Relaxed structures: AlAs0.5625Sb0.4375/MgS0.625Te0.375 on Hg0.5Cd0.5S(110)

Each layer is strained to the substrate's lattice, and an alloy is one quasirandom cell.

Bulk AlAs0.5625Sb0.4375, strained in its (110) plane (16 Al, 9 As and 7 Sb atoms), relaxed in r2SCAN+rVV10:
32
Lattice="8.3241 0 0 0 11.772 0 0 0 8.3212" pbc="T T T"
Al 4.054 0.09 1.067
As 2.097 4.384 1.086
As 6.226 4.391 1.101
Al 0.007 5.75 1.137
As 2.107 10.333 1.116
Sb 6.227 10.329 1.097
Al 0.116 0.001 1.158
Al 4.154 5.771 1.154
Al 6.238 2.848 3.016
Al 2.098 8.74 3.016
As 0.036 1.544 3.073
As 4.13 1.533 3.087
Al 2.091 2.949 3.107
As 0.039 7.294 3.079
As 4.125 7.299 3.078
Al 6.23 8.624 3.109
Al 0.002 0.118 5.071
As 2.1 4.373 5.147
Al 0.124 5.853 5.093
Al 4.045 5.876 5.077
Sb 6.219 10.33 5.132
Al 4.153 0.202 5.186
Sb 6.231 4.389 5.164
Sb 2.1 10.324 5.154
Sb 0.024 1.522 7.313
As 4.118 1.532 7.323
Al 2.168 3.067 7.286
Sb 0.044 7.296 7.31
Sb 4.122 7.297 7.31
Al 6.246 8.83 7.276
Al 6.137 2.969 7.407
Al 2.082 8.951 7.41

Bulk MgS0.625Te0.375, strained in its (110) plane (16 Mg, 10 S and 6 Te atoms), relaxed in r2SCAN+rVV10:
32
Lattice="8.3241 0 0 0 11.772 0 0 0 8.47" pbc="T T T"
Mg 3.983 0.144 1.064
Mg 0.174 0.197 1.068
S 2.001 4.311 1.063
S 6.322 4.303 1.051
Mg 4.163 5.472 1.059
Mg 0.008 5.803 1.059
S 2.04 10.401 1.061
Te 6.275 10.384 1.051
Mg 6.25 2.79 2.97
Mg 1.906 8.889 2.994
S 0.048 1.56 3.11
S 4.08 1.596 3.099
S 0.077 7.232 3.123
Te 4.099 7.249 3.121
Mg 2.026 3 3.158
Mg 6.425 8.673 3.186
Mg 0 0.419 5.306
Mg 4.145 0.405 5.299
S 2.001 4.26 5.298
Te 6.349 4.277 5.283
Mg 3.988 5.637 5.295
Mg 0.224 5.977 5.292
Te 2.053 10.403 5.294
Te 6.253 10.424 5.287
Mg 2.066 3 7.44
Mg 6.417 8.671 7.385
S 0.076 1.565 7.492
S 4.108 1.595 7.494
S 0.071 7.233 7.46
Te 4.088 7.25 7.465
Mg 6.279 2.795 7.596
Mg 1.895 8.896 7.596

A superlattice of the two layers (32 Al, 18 As, 32 Mg, 20 S, 14 Sb and 12 Te atoms), relaxed in r2SCAN:
128
Lattice="8.3241 0 0 0 11.772 0 0 0 33.5823" pbc="T T T"
Sb 6.261 10.445 1.006
Al 4.054 0.13 1.068
Al 0.109 0.155 1.096
As 2.066 4.516 1.097
As 6.265 4.534 1.088
Al 0.017 5.901 1.068
As 2.067 10.472 1.071
Al 4.157 5.814 1.229
As 0.033 1.702 3.012
As 4.136 1.693 3.02
Al 6.252 3.034 3.017
As 0.037 7.476 2.992
As 4.125 7.478 3.037
Al 2.089 8.935 2.997
Al 2.079 3.115 3.107
Al 6.235 8.82 3.076
Al 0.002 0.268 5.012
Al 0.124 6.017 5.022
Al 4.043 6.054 5.043
Al 4.156 0.375 5.139
As 2.104 4.54 5.138
Sb 6.214 10.49 5.12
Sb 6.227 4.56 5.165
Sb 2.106 10.488 5.151
Sb 0.023 1.679 7.258
As 4.12 1.698 7.286
Al 2.164 3.23 7.271
Sb 0.047 7.455 7.259
Sb 4.12 7.464 7.279
Al 6.248 8.99 7.265
Al 6.14 3.132 7.399
Al 2.08 9.116 7.407
Al 0.114 0.17 9.435
Al 4.057 0.255 9.352
As 2.093 4.544 9.391
As 6.229 4.55 9.414
Al 0.008 5.918 9.425
Al 4.154 5.926 9.431
As 2.106 10.501 9.431
Sb 6.229 10.492 9.407
Al 6.238 3.017 11.337
As 4.124 7.459 11.344
Al 2.099 8.902 11.332
As 0.033 1.703 11.356
As 4.129 1.694 11.374
Al 2.087 3.111 11.415
As 0.038 7.46 11.375
Al 6.226 8.787 11.423
Al 0.004 0.262 13.339
Al 4.038 6.058 13.348
Al 0.127 6.039 13.406
Al 4.149 0.368 13.472
As 2.095 4.548 13.453
Sb 6.232 4.574 13.483
Sb 2.103 10.473 13.489
Sb 6.214 10.482 13.464
Al 2.138 3.133 15.519
Al 6.25 8.891 15.547
Sb 0.029 1.594 15.599
As 4.116 1.679 15.589
Al 6.165 3.027 15.639
Sb 4.113 7.402 15.6
Sb 0.046 7.381 15.689
Al 2.072 9.031 15.712
S 2.062 4.199 17.644
Mg 4.161 5.494 17.572
Mg 3.967 0.126 17.708
S 6.256 4.183 17.67
S 2.098 10.252 17.708
Mg 0.186 0.012 17.839
Mg 0.002 5.622 17.826
Te 6.219 10.276 17.791
Mg 6.245 2.625 19.59
Mg 1.913 8.674 19.613
S 0.073 1.451 19.814
S 4.087 1.452 19.802
Mg 2.075 2.866 19.781
Te 4.103 7.056 19.798
S 0.078 7.044 19.884
Mg 6.425 8.474 19.86
Te 6.343 4.091 21.931
Te 2.04 10.227 21.907
Te 6.268 10.274 21.932
Mg 4.13 0.225 21.973
Mg 0.015 0.282 21.984
S 1.997 4.09 21.957
Mg 3.988 5.452 21.976
Mg 0.207 5.791 22.026
Mg 6.428 8.528 24.045
Mg 2.053 2.835 24.105
Te 4.103 7.089 24.136
S 0.066 1.405 24.173
S 4.093 1.424 24.162
S 0.071 7.075 24.162
Mg 1.903 8.734 24.228
Mg 6.262 2.631 24.26
Mg 0.178 0.03 26.211
S 6.318 4.138 26.184
S 2.013 4.154 26.193
Mg 4.168 5.325 26.215
Mg 0.011 5.627 26.212
S 2.037 10.229 26.17
Te 6.269 10.23 26.178
Mg 3.969 11.756 26.202
Mg 6.262 2.623 28.097
Mg 1.903 8.714 28.098
S 0.067 1.413 28.242
S 4.092 1.431 28.236
Mg 2.053 2.839 28.279
S 0.073 7.055 28.278
Te 4.102 7.071 28.314
Mg 6.429 8.511 28.302
Mg 4.137 0.231 30.435
S 1.996 4.076 30.436
Te 6.34 4.061 30.431
Mg 0.196 5.772 30.438
Te 2.031 10.265 30.366
Te 6.27 10.297 30.372
Mg 0.002 0.304 30.455
Mg 3.992 5.436 30.487
Mg 6.45 8.645 32.548
Mg 2.064 2.908 32.643
S 0.064 7.107 32.594
Te 4.115 7.196 32.577
S 0.057 1.432 32.702
S 4.096 1.431 32.669
Mg 1.883 8.813 32.7
Mg 6.245 2.718 32.84
